Relaxed structures: R-3m KPrO2(0001) on P63/mmc MoSe2(0001)

6 cells of KPrO2(0001) on 8 of MoSe2(0001), with [1-100] along [11-20]; the film is strained by +4.8% and +4.8% in the plane and −3.5% along its normal. The learned potential PET-MAD placed the film on the substrate, for up to three pairs of terminations. DFT then relaxed up to 6 Å on each side of the interface, with the rest of the substrate held and the rest of the film rigid, and the same atoms of each slab alone.

The interface (18 K, 32 Mo, 36 O, 18 Pr and 64 Se atoms), relaxed in r2SCAN+rVV10:
168
Lattice="6.6199 0 0 0 11.466 0 0 0 57.6" pbc="T T F"
Se 1.66 0.955 7.04
Se 4.97 0.955 7.04
Se 0.005 3.822 7.04
Se 3.315 3.822 7.04
Se 1.66 6.688 7.04
Se 4.97 6.688 7.04
Se 0.005 9.555 7.04
Se 3.315 9.555 7.04
Mo 0.003 1.91 8.695
Mo 3.313 1.91 8.695
Mo 1.658 4.777 8.695
Mo 4.968 4.777 8.695
Mo 0.003 7.643 8.695
Mo 3.313 7.643 8.695
Mo 1.658 10.51 8.695
Mo 4.968 10.51 8.695
Se 1.657 0.954 10.344
Se 4.967 0.954 10.344
Se 0.002 3.82 10.344
Se 3.312 3.82 10.344
Se 1.657 6.687 10.344
Se 4.967 6.687 10.344
Se 0.002 9.553 10.344
Se 3.312 9.553 10.344
Se 0 1.911 13.628
Se 3.31 1.911 13.628
Se 1.655 4.777 13.628
Se 4.965 4.777 13.628
Se 0 7.644 13.628
Se 3.31 7.644 13.628
Se 1.655 10.51 13.628
Se 4.965 10.51 13.628
Mo 1.655 0.956 15.288
Mo 4.965 0.956 15.288
Mo 0 3.822 15.288
Mo 3.31 3.822 15.288
Mo 1.655 6.688 15.288
Mo 4.965 6.688 15.288
Mo 0 9.555 15.288
Mo 3.31 9.555 15.288
Se 0 1.911 16.947
Se 3.31 1.911 16.947
Se 1.655 4.777 16.947
Se 4.965 4.777 16.947
Se 0 7.644 16.947
Se 3.31 7.644 16.947
Se 1.655 10.51 16.947
Se 4.965 10.51 16.947
Se 1.655 0.956 20.191
Se 4.965 0.956 20.191
Se 0 3.822 20.191
Se 3.31 3.822 20.191
Se 1.655 6.688 20.191
Se 4.965 6.688 20.191
Se 0 9.555 20.191
Se 3.31 9.555 20.191
Mo 0 1.911 21.851
Mo 3.31 1.911 21.851
Mo 1.655 4.777 21.851
Mo 4.965 4.777 21.851
Mo 0 7.644 21.851
Mo 3.31 7.644 21.851
Mo 1.655 10.51 21.851
Mo 4.965 10.51 21.851
Se 1.655 0.956 23.51
Se 4.965 0.956 23.51
Se 0 3.822 23.51
Se 3.31 3.822 23.51
Se 1.655 6.688 23.51
Se 4.965 6.688 23.51
Se 0 9.555 23.51
Se 3.31 9.555 23.51
Se 0.009 1.905 26.746
Se 3.317 1.9 26.741
Se 1.661 4.773 26.726
Se 4.967 4.774 26.731
Se 0.014 7.648 26.732
Se 3.317 7.652 26.727
Se 1.665 10.514 26.743
Se 4.972 10.512 26.748
Mo 1.668 0.951 28.407
Mo 4.97 0.957 28.406
Mo 0.011 3.827 28.389
Mo 3.306 3.814 28.39
Mo 1.674 6.681 28.386
Mo 4.967 6.695 28.379
Mo 0.014 9.558 28.398
Mo 3.312 9.551 28.402
Se 0.012 1.924 30.049
Se 4.958 4.785 30.02
Se 0.018 7.63 30.024
Se 3.318 1.915 30.064
Se 1.662 4.779 30.052
Se 3.319 7.638 30.052
Se 1.663 10.507 30.066
Se 4.972 10.501 30.054
K 5.772 0.635 33.113
K 5.894 4.452 33.145
K 5.738 8.326 33.132
O 0.303 2.543 34.69
O 0.299 6.39 34.686
O 0.286 10.203 34.689
O 3.845 0.641 34.883
O 3.86 4.466 34.872
O 3.838 8.294 34.892
Pr 1.568 0.644 35.769
Pr 1.588 4.467 35.786
Pr 1.564 8.289 35.768
Pr 4.85 2.555 35.974
Pr 4.849 6.377 35.972
Pr 4.84 10.204 35.992
O 2.574 2.564 36.989
O 2.571 6.369 36.988
O 2.566 10.203 36.995
O 6.015 0.646 37.095
O 6.022 4.467 37.085
O 6.016 8.288 37.093
K 3.754 0.645 38.88
K 0.444 2.556 38.88
K 3.754 4.467 38.88
K 0.444 6.378 38.88
K 3.754 8.289 38.88
K 0.444 10.2 38.88
O 1.548 0.645 40.74
O 4.858 2.556 40.74
O 1.548 4.467 40.74
O 4.858 6.378 40.74
O 1.548 8.289 40.74
O 4.858 10.2 40.74
Pr 5.961 0.645 41.874
Pr 2.651 2.556 41.874
Pr 5.961 4.467 41.874
Pr 2.651 6.378 41.874
Pr 5.961 8.289 41.874
Pr 2.651 10.2 41.874
O 3.754 0.644 43.008
O 0.444 2.555 43.008
O 3.754 4.466 43.008
O 0.444 6.377 43.008
O 3.754 8.288 43.008
O 0.444 10.199 43.008
K 1.547 0.645 44.869
K 4.857 2.556 44.869
K 1.547 4.467 44.869
K 4.857 6.378 44.869
K 1.547 8.289 44.869
K 4.857 10.2 44.869
O 5.908 0.641 46.686
O 5.908 4.463 46.686
O 5.908 8.285 46.686
O 2.725 2.551 46.755
O 2.725 6.373 46.755
O 2.725 10.195 46.755
Pr 0.46 2.554 47.776
Pr 0.46 6.376 47.776
Pr 0.46 10.198 47.776
Pr 3.736 0.641 47.983
Pr 3.736 4.463 47.983
Pr 3.736 8.286 47.983
O 1.472 0.64 48.894
O 1.472 4.463 48.894
O 1.472 8.284 48.894
O 4.993 2.555 49.094
O 4.993 6.377 49.094
O 4.993 10.199 49.094
K 6.124 0.646 50.616
K 6.124 4.468 50.616
K 6.124 8.29 50.616

The strained slab of R-3m KPrO2(0001) alone (18 K, 36 O and 18 Pr atoms), relaxed in r2SCAN+rVV10:
72
Lattice="6.6199 0 0 0 11.466 0 0 0 30.72" pbc="T T F"
K 5.799 0.641 6.66
K 5.798 4.464 6.66
K 5.796 8.285 6.66
O 0.288 2.552 8.12
O 0.288 6.374 8.121
O 0.288 10.195 8.121
O 3.844 0.641 8.33
O 3.843 4.463 8.33
O 3.843 8.285 8.331
Pr 1.575 0.642 9.261
Pr 1.575 4.464 9.261
Pr 1.574 8.286 9.261
Pr 4.843 2.553 9.465
Pr 4.842 6.374 9.466
Pr 4.842 10.197 9.465
O 6.022 0.641 10.546
O 2.57 2.551 10.458
O 6.022 4.463 10.546
O 2.57 6.374 10.458
O 6.022 8.285 10.547
O 2.57 10.196 10.458
K 3.756 0.64 12.368
K 0.446 2.551 12.368
K 3.756 4.462 12.368
K 0.446 6.373 12.368
K 3.756 8.284 12.368
K 0.446 10.195 12.368
O 1.55 0.64 14.228
O 4.86 2.551 14.228
O 1.55 4.462 14.228
O 4.86 6.373 14.228
O 1.55 8.284 14.228
O 4.86 10.195 14.228
Pr 5.963 0.64 15.362
Pr 2.654 2.551 15.362
Pr 5.963 4.462 15.362
Pr 2.654 6.373 15.362
Pr 5.963 8.284 15.362
Pr 2.654 10.195 15.362
O 3.756 0.639 16.496
O 0.446 2.55 16.496
O 3.756 4.461 16.496
O 0.446 6.372 16.496
O 3.756 8.283 16.496
O 0.446 10.194 16.496
K 1.549 0.64 18.357
K 4.859 2.551 18.357
K 1.549 4.462 18.357
K 4.859 6.373 18.357
K 1.549 8.284 18.357
K 4.859 10.195 18.357
O 5.91 0.636 20.174
O 2.727 2.546 20.243
O 5.91 4.458 20.174
O 2.727 6.368 20.243
O 5.91 8.28 20.174
O 2.727 10.19 20.243
Pr 0.462 2.549 21.264
Pr 0.462 6.371 21.264
Pr 0.462 10.193 21.264
Pr 3.738 0.636 21.471
Pr 3.738 4.458 21.471
Pr 3.738 8.28 21.471
O 1.474 0.635 22.382
O 1.474 4.457 22.382
O 1.474 8.279 22.382
O 4.995 2.55 22.582
O 4.995 6.372 22.582
O 4.995 10.194 22.582
K 6.126 0.641 24.104
K 6.126 4.463 24.104
K 6.126 8.285 24.104
